Relaxed structures: amorphous Ge36Te37Se27

A learned potential made each cell by melting and quenching, and DFT then relaxed it at 0 K.

A cell of the glass, with its volume free (36 Ge, 27 Se and 37 Te atoms), relaxed in r2SCAN+rVV10:
100
Lattice="14.6314 0 0 0 14.6314 0 0 0 14.6314" pbc="T T T"
Ge 10.266 0.458 0.204
Te 13.14 9.28 0.234
Se 5.104 9.733 0.158
Te 14.372 4.712 0.738
Te 6.843 5.935 0.82
Ge 9.245 2.875 1.066
Te 3.903 12.906 1.073
Ge 10.921 8.461 1.247
Se 10.472 6.116 1.27
Te 1.311 11.973 1.274
Se 6.853 14.091 1.299
Ge 3.949 2.825 1.648
Ge 4.423 5.363 1.765
Te 10.859 13.101 1.902
Ge 12.435 5.217 2.338
Te 1.595 8.185 2.409
Ge 5.922 1.366 2.514
Te 5.997 9.178 2.48
Te 13.108 14.577 2.559
Te 1.754 2.595 3.083
Se 7.814 2.622 3.128
Ge 12.621 10.815 3.054
Ge 3.982 7.496 3.215
Ge 5.251 11.928 3.197
Se 10.64 9.431 3.369
Te 11.511 3.205 3.778
Ge 1.542 11.727 3.864
Se 12.889 6.63 4.234
Te 0.171 9.535 4.47
Te 5.068 0.052 4.66
Te 8.772 6.574 4.697
Se 3.6 11.084 4.763
Ge 3.432 2.085 4.983
Te 5.237 3.992 4.956
Ge 13.405 13.728 5.008
Ge 11.067 5.373 5.242
Se 1.135 13.617 5.236
Te 8.977 13.963 5.236
Te 7.671 11.548 5.307
Se 4.569 7.743 5.524
Te 12.242 11.577 5.73
Te 1.173 5.875 5.793
Te 14.352 2.691 6.117
Ge 3.758 5.633 6.308
Se 12.754 0.723 6.608
Te 9.019 2.616 6.565
Ge 7.326 0.466 6.999
Se 2.239 2.186 7.033
Te 8.02 7.132 7.241
Te 11.767 5.389 7.776
Ge 8.04 11.083 7.863
Ge 0.778 7.039 8.116
Se 13.607 8.543 8.253
Te 9.721 9.039 8.32
Te 5.633 10.268 8.306
Ge 4.597 2.499 8.62
Ge 10.081 3.611 8.674
Te 4.901 5.287 8.67
Se 2.794 8.354 8.732
Se 4.091 13.769 8.981
Se 0.437 0.217 9.064
Te 8.392 13.429 9.121
Ge 14.052 2.614 9.247
Se 0.953 11.715 9.21
Se 0.927 5.349 9.708
Te 11.46 1.56 9.906
Se 6.739 1.957 9.963
Ge 6.09 14.331 10.196
Ge 2.505 0.344 10.349
Te 8.628 4.874 10.394
Ge 1.876 9.927 10.393
Ge 3.116 6.419 10.497
Se 3.189 2.567 10.643
Ge 13.125 8.381 10.652
Ge 5.972 9.775 10.829
Ge 14.189 13.123 10.78
Te 11.582 10.511 10.989
Te 6.277 7.25 11.489
Te 12.058 6.2 11.634
Ge 9.375 8.904 11.74
Se 7.842 10.901 11.69
Ge 9.019 2.656 11.855
Se 0.512 8.775 11.937
Te 3.801 10.642 12.015
Te 0.12 2.916 12.081
Ge 12.297 2.128 12.393
Se 5.433 13.71 12.391
Te 1.662 13.818 12.564
Ge 14.519 5.696 12.752
Se 9.137 13.907 13.042
Se 10.88 3.701 13.354
Ge 7.071 0.214 13.678
Se 12.447 0.201 13.722
Te 7.113 2.841 13.847
Ge 5.358 7.474 13.943
Ge 11.328 11.129 13.878
Se 3.433 2.172 14.078
Ge 1.115 1.359 14.332
Te 3.037 6.334 14.3
Se 9.346 9.546 14.404

A cell of the glass, with its volume free (36 Ge, 27 Se and 37 Te atoms), relaxed in r2SCAN+rVV10:
100
Lattice="14.5859 0 0 0 14.5859 0 0 0 14.5859" pbc="T T T"
Te 11.939 1.663 0.049
Ge 7.999 0.424 0.15
Ge 0.433 7.69 0.405
Ge 6.024 4.03 0.481
Ge 1.406 12.878 0.517
Se 5.359 9.726 0.833
Te 0.207 4.807 0.904
Ge 14.277 2.188 1.085
Ge 12.244 13.733 1.356
Te 10.134 4.747 1.511
Ge 5.52 7.455 1.543
Ge 11.9 9.035 1.531
Se 9.536 8.833 1.575
Te 1.294 9.973 1.69
Se 3.345 6.632 2.121
Ge 12.633 5.252 2.31
Te 4.337 0.233 2.366
Se 8.226 0.934 2.503
Se 12.209 11.184 2.516
Ge 9.132 6.817 2.829
Te 14.536 0.139 2.928
Te 6.149 3.723 3.128
Te 13.208 7.613 3.23
Te 7.573 11.554 3.225
Ge 6.592 14.041 3.441
Se 2.206 3.157 3.539
Se 6.889 7.398 3.488
Ge 3.829 4.871 3.686
Ge 2.508 13.135 3.731
Ge 10.224 11.616 3.792
Se 13.045 3.8 4.138
Te 10.778 14.102 4.279
Ge 4.063 1.862 4.603
Se 4.26 11.661 4.836
Te 2.836 8.395 5.008
Ge 13.258 13.895 5.126
Te 9.985 6.679 5.282
Ge 11.139 4.363 5.444
Se 10.067 10.184 5.641
Se 0.063 11.979 5.565
Se 6.526 0.079 5.762
Se 2.537 0.152 5.772
Te 9.489 2.388 5.822
Ge 3.41 6.014 5.892
Ge 7.963 11.584 6.117
Ge 4.492 13.453 6.322
Te 6.223 9.542 6.464
Se 13.495 1.127 6.651
Te 12.959 8.578 6.853
Ge 6.39 3.371 7.142
Te 1.231 5.299 7.196
Te 5.546 6.037 7.449
Ge 13.54 11.023 7.512
Se 11.617 12.469 7.521
Te 2.599 9.315 7.629
Te 12.061 4.625 7.856
Ge 0.575 7.727 8.007
Se 4.297 2.417 8.104
Ge 10.201 2.848 8.3
Ge 12.824 14.317 8.462
Se 8.761 7.346 8.81
Ge 7.143 9.075 8.785
Te 4.536 12.838 8.825
Te 8.518 11.288 9.294
Te 7.933 3.553 9.517
Ge 4.993 0.745 9.6
Se 0.256 13.783 9.671
Ge 4.05 6.312 9.8
Ge 14.164 11.488 9.913
Te 11.155 1.019 9.987
Ge 10.636 9.67 10.11
Te 7.542 0.745 10.254
Se 14.533 7.884 10.305
Te 13.917 2.954 10.849
Te 5.612 8.452 10.792
Te 11.305 6.311 10.91
Te 1.353 9.953 11.115
Se 5.344 4.627 11.208
Ge 8.215 6.961 11.202
Te 11.935 11.773 11.229
Te 1.471 4.668 11.403
Se 3.569 0.957 11.506
Te 7.066 12.438 11.492
Ge 3.608 3.302 12.099
Se 9.335 9.125 12.209
Te 11.905 4.023 12.413
Ge 13.547 0.153 12.765
Te 3.072 12.021 13.042
Te 2.559 7.619 13.237
Ge 10.714 7.322 13.333
Te 7.928 2.831 13.704
Te 12.922 8.995 13.708
Te 1.332 0.985 13.946
Ge 8.032 11.799 13.967
Se 9.819 13.66 14.018
Se 13.704 12.565 14.145
Se 6.176 13.599 14.204
Se 6.532 6.273 14.342
Ge 3.168 9.82 14.442
Se 3.826 3.307 14.521

A cell of the glass, with its volume free (36 Ge, 27 Se and 37 Te atoms), relaxed in r2SCAN+rVV10:
100
Lattice="14.7803 0 0 0 14.7803 0 0 0 14.7803" pbc="T T T"
Te 2.672 4.271 0.116
Te 6.49 1.878 0.196
Ge 5.281 4.2 0.473
Ge 6.095 9.424 0.503
Te 8.819 3.252 0.632
Te 11.667 9.115 0.571
Se 0.714 10.264 0.713
Ge 13.035 6.766 1.119
Te 7.795 7.657 1.414
Te 8.126 12.245 1.654
Ge 1.735 14.403 1.721
Se 0.148 1.427 1.944
Ge 1.563 8.222 1.933
Ge 2.117 2.779 2.227
Te 3.908 0.88 2.345
Se 10.553 0.207 2.431
Te 5.607 11.19 2.432
Ge 3.264 5.89 2.607
Se 12.499 11.63 2.576
Se 5.568 4.83 2.721
Te 12.731 3.545 3.156
Te 10.916 5.656 3.265
Se 14.09 7.874 3.275
Ge 8.767 13.844 3.593
Te 1.519 12.79 3.739
Se 7.444 1.039 3.836
Te 2.82 9.799 3.808
Se 1.839 4.32 3.951
Te 10.121 8.923 4.03
Ge 12.65 9.692 3.993
Ge 11.404 1.565 4.197
Ge 13.751 12.722 4.283
Te 4.232 7.599 4.837
Ge 13.073 0.115 5.335
Te 5.376 12.93 5.311
Se 4.828 2.597 5.61
Se 9.589 12.983 5.624
Ge 6.107 0.6 5.743
Ge 10.692 4.986 5.748
Te 9.678 2.576 5.922
Te 0.483 1.382 6.015
Te 13.536 10.901 6.136
Ge 9.66 8.35 6.555
Se 8.849 6.129 6.71
Te 13.195 4.964 6.754
Te 7.308 9.503 6.986
Ge 7.547 12.583 7.03
Ge 3.591 8.145 7.313
Se 12.415 14.192 7.55
Ge 3.816 2.364 7.735
Se 3.303 0.058 7.839
Se 2.076 4.002 7.784
Te 1.093 7.514 7.791
Te 4.042 10.663 8.009
Te 7.213 0.528 8.159
Te 11.666 8.658 8.198
Ge 14.422 0.484 8.289
Ge 11.685 2.856 8.326
Te 5.345 6.557 8.358
Ge 12.266 6.185 8.886
Ge 5.127 13.777 9.163
Ge 3.583 4.988 9.373
Se 5.071 3.127 9.637
Ge 7.426 9.878 9.593
Se 10.663 4.672 9.705
Te 1.012 13.567 9.837
Se 13.999 2.295 9.858
Se 8.581 11.992 9.911
Se 10.512 0.682 9.961
Te 12.464 11.265 10.345
Ge 1.011 7.327 10.388
Te 4.961 9.994 10.507
Se 8.455 8.009 10.65
Ge 2.225 1.232 10.813
Se 13.594 6.474 10.863
Ge 12.58 0.861 11.224
Se 8.117 3.239 11.388
Se 2.507 5.721 11.358
Ge 13.621 13.373 11.384
Te 4.696 0.331 11.542
Te 1.449 9.717 11.453
Ge 10.162 11.292 11.592
Ge 9.555 1.492 12.023
Ge 8.867 9.382 12.548
Te 3.704 12.72 12.936
Se 1.231 1.254 13.079
Te 6.058 5.759 13.236
Se 10.392 5.977 13.226
Te 8.211 14.4 13.239
Te 11.721 2.108 13.336
Ge 8.394 4.64 13.291
Se 6.898 10.565 13.273
Ge 14.131 9.13 13.51
Te 10.542 13 13.517
Te 14.166 12.667 13.802
Ge 2.581 10.272 13.902
Ge 1.657 13.93 14.051
Se 0.06 6.877 14.185
Ge 9.609 7.919 14.364
Te 3.884 8.1 14.689

A cell of the glass, with its volume free (36 Ge, 27 Se and 37 Te atoms), relaxed in r2SCAN+rVV10:
100
Lattice="14.5888 0 0 0 14.5888 0 0 0 14.5888" pbc="T T T"
Te 10.058 4.007 0.072
Ge 9.312 1.529 0.177
Se 3.069 9.292 0.413
Ge 11.551 9.041 0.517
Te 14.305 9.626 0.452
Te 5.26 12.713 0.806
Te 13.455 2.852 1.014
Te 2.039 5.437 0.982
Se 13.604 13.103 1.277
Te 6.84 8.674 1.366
Te 10.68 11.623 1.501
Se 1.922 0.381 1.981
Ge 8.305 10.598 2.34
Te 4.11 6.572 2.477
Te 9.3 0.543 2.593
Te 5.74 1.636 2.597
Te 10.83 7.736 2.696
Ge 0.347 1.958 2.905
Te 6.489 12.245 3.237
Ge 3.342 1.305 3.633
Te 0.102 6.529 3.644
Ge 13.77 9.17 3.646
Ge 13.746 13.41 3.603
Te 10.481 2.708 3.801
Se 7.312 5.343 3.905
Ge 4.965 4.465 4.015
Te 1.762 10.101 4.299
Te 1.963 3.392 4.444
Te 9.415 9.423 4.417
Se 12.139 11.877 4.488
Se 13.513 0.957 4.565
Ge 1.014 12.451 4.943
Ge 8.283 3.456 4.987
Te 6.65 1.413 5.199
Te 3.46 13.638 5.194
Se 11.205 5.466 5.41
Ge 13.292 6.585 5.756
Te 5.543 8.677 5.821
Se 12.786 8.868 6.133
Ge 3.266 7.234 6.546
Te 7.646 11.797 6.613
Se 10.863 0.019 6.735
Ge 7.016 6.332 6.736
Ge 12.343 12.716 6.72
Te 4.653 4.9 7.017
Se 0.105 12.694 7.202
Ge 0.556 8.983 7.257
Se 8.617 3.682 7.401
Ge 10.834 4.572 7.578
Se 12.669 3.1 7.825
Ge 3.542 14.19 7.805
Te 0.263 6.204 7.905
Ge 9.523 13.046 7.958
Se 5.754 0.265 8.23
Se 11.241 11.408 8.347
Ge 5.649 8.879 8.439
Se 3.215 11.956 8.587
Te 1.894 1.46 8.685
Ge 6.824 10.999 8.971
Se 10.857 6.385 9.133
Te 3.237 8.3 9.158
Se 7.079 7.156 9.27
Te 14.194 10.234 9.477
Ge 13.108 6.201 9.975
Se 8.825 10.238 10.039
Ge 6.288 13.247 9.952
Ge 12.24 2.36 10.078
Te 8.688 14.273 10.092
Ge 4.893 5.832 10.166
Te 6.29 3.358 10.365
Te 12.89 14.41 10.434
Se 9.96 2.756 10.552
Ge 0.89 14.571 10.661
Ge 2.506 12.647 10.785
Te 2.186 4.749 11.096
Ge 3.562 2.261 11.24
Te 13.184 8.457 11.354
Te 13.191 4.162 11.828
Ge 10.467 4.781 11.946
Te 4.596 13.912 11.877
Se 2.25 10.719 12.089
Se 5.771 9.899 12.233
Ge 8.144 10.179 12.325
Se 12.251 11.663 12.37
Se 5.154 6.511 12.835
Te 1.594 0.991 12.922
Ge 6.559 3.255 12.907
Te 9.899 8.391 13.122
Se 8.212 12.328 13.33
Se 10.925 0.379 13.43
Ge 3.406 5.018 13.377
Se 7.346 1.095 13.507
Ge 0.334 7.466 13.518
Ge 10.573 12.553 13.592
Se 4.355 2.837 13.825
Te 7.514 5.388 14.005
Ge 13.535 0.467 14.196
Te 12.579 6.464 14.4
Ge 1.911 11.452 14.464
Ge 5.217 10.177 14.586

A cell of the glass, with its volume free (36 Ge, 27 Se and 37 Te atoms), relaxed in r2SCAN+rVV10:
100
Lattice="14.6763 0 0 0 14.6763 0 0 0 14.6763" pbc="T T T"
Ge 7.748 13.455 0.241
Ge 12.824 8.605 0.272
Te 2.67 12.427 0.626
Te 2.992 2.031 0.742
Ge 3.713 6.658 0.855
Te 0.119 13.466 1.003
Ge 7.028 6.787 1.101
Te 9.632 1.611 1.268
Se 10.659 8.396 1.294
Ge 4.523 0.063 1.745
Ge 10.666 6.034 1.721
Se 1.881 5.524 1.844
Se 5.082 8.247 1.862
Se 14.413 8.933 1.971
Te 11.421 12.278 2.366
Se 12.849 5.335 2.467
Se 5.818 2.356 2.784
Te 7.288 13.338 2.944
Ge 7.926 1.258 3.221
Te 12.2 1.835 3.178
Se 8.031 9.672 3.234
Ge 13.476 7.38 3.541
Te 9.076 5.184 3.596
Ge 9.287 11.655 3.712
Te 2.799 14.475 3.896
Ge 1.958 5.2 4.22
Se 4.508 11.067 4.22
Se 0.903 10.724 4.386
Ge 3.995 2.515 4.534
Te 0.543 3.026 4.489
Ge 2.634 8.846 4.536
Ge 11.224 14.264 4.462
Ge 10.678 3.366 4.626
Se 11.751 8.289 4.904
Ge 6.392 9.774 4.995
Se 0.569 6.967 5.136
Se 5.674 7.51 5.136
Ge 12.639 11.1 5.127
Se 13.553 13.672 5.223
Se 3.944 4.985 5.447
Te 8.741 1.87 5.599
Ge 3.915 12.953 5.63
Te 10.055 11.589 6.133
Te 6.173 14.038 6.525
Ge 1.181 10.673 6.714
Ge 4.923 1.744 6.751
Ge 14.344 3.523 6.889
Te 11.742 4.162 6.952
Se 2.693 8.918 7.039
Ge 12.698 7.847 7.208
Ge 6.59 7.778 7.342
Se 6.907 10.177 7.299
Te 8.892 6.578 7.363
Te 2.192 12.879 7.611
Ge 13.549 13.788 7.656
Te 13.463 10.536 7.815
Te 10.819 14.589 7.971
Se 3.005 1.653 8.132
Se 14.382 1.546 8.258
Te 0.862 5.43 8.32
Te 6.477 3.138 8.392
Te 10.377 8.614 8.468
Ge 3.655 4.059 8.684
Se 4.956 6.849 8.839
Ge 7.299 13.274 9.091
Ge 12.041 2.104 9.164
Ge 4.347 10.21 9.634
Se 5.032 12.661 9.916
Ge 6.983 1.042 9.985
Te 11.827 5.185 10.445
Ge 10.328 14.364 10.573
Te 14.576 4.576 10.769
Te 9.235 2.026 10.96
Ge 6.032 7.229 10.968
Se 6.38 9.545 11.009
Te 7.996 5.485 11.122
Te 11.781 9.566 11.198
Te 2.057 10.658 11.246
Te 12.797 14.397 11.3
Te 8.909 12.355 11.383
Te 3.232 3.994 11.468
Te 5.103 1.192 11.841
Se 1.336 0.01 12.113
Ge 11.562 7.163 12.118
Ge 4.931 13.295 12.225
Ge 4.331 6.14 12.457
Ge 2.594 12.718 12.655
Ge 9.286 6.696 13.057
Te 13.109 10.706 13.474
Se 2.712 7.523 13.573
Se 13.287 6.686 13.67
Te 11.993 0.615 13.855
Se 7.672 8.225 13.896
Te 13.831 2.707 14.048
Te 5.999 11.716 14.023
Te 10.061 12.429 14.111
Ge 0.973 0.864 14.341
Te 7.369 1.242 14.275
Se 9.755 4.856 14.511
Se 5.363 5.144 14.485

A cell of the glass, with its volume free (36 Ge, 27 Se and 37 Te atoms), relaxed in r2SCAN+rVV10:
100
Lattice="14.6438 0 0 0 14.6438 0 0 0 14.6438" pbc="T T T"
Ge 10.824 1.001 0.09
Ge 3.044 9.938 0.224
Ge 12.868 13.826 0.247
Ge 9.638 11.344 0.376
Ge 13.119 4.583 0.563
Se 2.206 2.831 0.72
Ge 2.33 5.388 0.664
Ge 6.237 7.743 0.966
Te 14.272 8.472 1.32
Te 9.055 13.566 1.629
Se 5.648 5.353 1.714
Te 5.355 13.684 1.986
Te 12.91 2.44 2.397
Te 10.156 9.828 2.421
Te 5.885 1.698 2.484
Ge 0.901 2.296 2.614
Te 13.32 12.671 2.599
Te 3.041 10.811 2.669
Te 13.119 6.32 2.837
Ge 1.076 5.589 2.929
Ge 10.816 12.274 3.158
Ge 1.178 9.124 3.334
Te 1.751 14.559 3.25
Te 8.928 6.135 3.569
Ge 6.368 5.783 3.905
Se 6.948 11.247 3.853
Se 1.446 3.733 4.436
Se 2.102 7.202 4.357
Se 9.526 2.175 4.462
Se 5.386 7.804 4.746
Ge 5.485 1.568 5.018
Te 14.364 10.219 5.206
Te 13.231 1.514 5.328
Ge 7.167 9.299 5.252
Ge 3.291 0.405 5.375
Ge 5.791 3.997 5.621
Te 9.375 7.964 5.557
Ge 10.849 0.562 5.72
Te 10.358 12.648 5.66
Ge 0.274 14.034 5.715
Ge 6.09 12.321 5.835
Te 3.511 12.519 6.051
Te 7.026 0.031 6.485
Ge 9.516 3.367 6.533
Te 11.368 5.199 6.652
Te 3.542 4.624 6.788
Se 1.698 1.087 6.969
Se 7.455 4.308 7.31
Se 0.117 6.621 7.27
Ge 0.64 8.961 7.289
Se 2.988 9.236 7.455
Te 6.805 10.491 7.552
Se 11.617 9.271 7.69
Te 10.297 1.406 8.153
Te 13.315 12.857 8.17
Ge 13.628 10.246 8.655
Te 13.538 2.721 9.027
Ge 11.774 4.644 9.182
Ge 4.304 0.342 9.251
Te 4.405 5.484 9.254
Ge 3.4 7.896 9.4
Ge 0.165 6.262 9.617
Se 5.873 2.249 9.909
Se 0.981 4.018 9.903
Ge 10.825 9.698 9.88
Se 9.729 11.821 9.901
Te 9.471 4.164 10.324
Te 1.904 12.029 10.272
Te 6.118 13.097 10.4
Se 9.198 8.108 10.534
Se 12.634 6.356 10.551
Te 13.187 14.069 10.643
Se 1.448 7.841 10.803
Te 5.183 9.03 10.889
Se 12.993 9.856 10.928
Se 2.747 0.765 11.241
Ge 4.225 11.421 11.191
Ge 10.945 12.984 11.539
Ge 4.524 2.186 11.81
Te 9.425 0.326 12.36
Ge 0.163 12.088 12.422
Ge 1.208 3.406 12.739
Ge 10.439 3.692 12.673
Te 3.798 4.495 12.745
Te 12.628 2.322 12.864
Ge 8.982 8.441 12.908
Ge 7.025 13.619 13
Se 7.495 6.751 13.532
Se 7.991 10.564 13.502
Te 11.886 11.505 13.569
Se 5.639 1.027 13.655
Se 0.27 5.584 13.762
Se 0.957 9.992 13.796
Te 4.584 11.812 13.784
Te 11.429 8.164 13.901
Se 0.431 14.059 13.982
Te 8.503 2.92 14.163
Se 4.029 7.874 14.376
Te 10.586 5.559 14.577
Ge 3.604 14.339 14.581
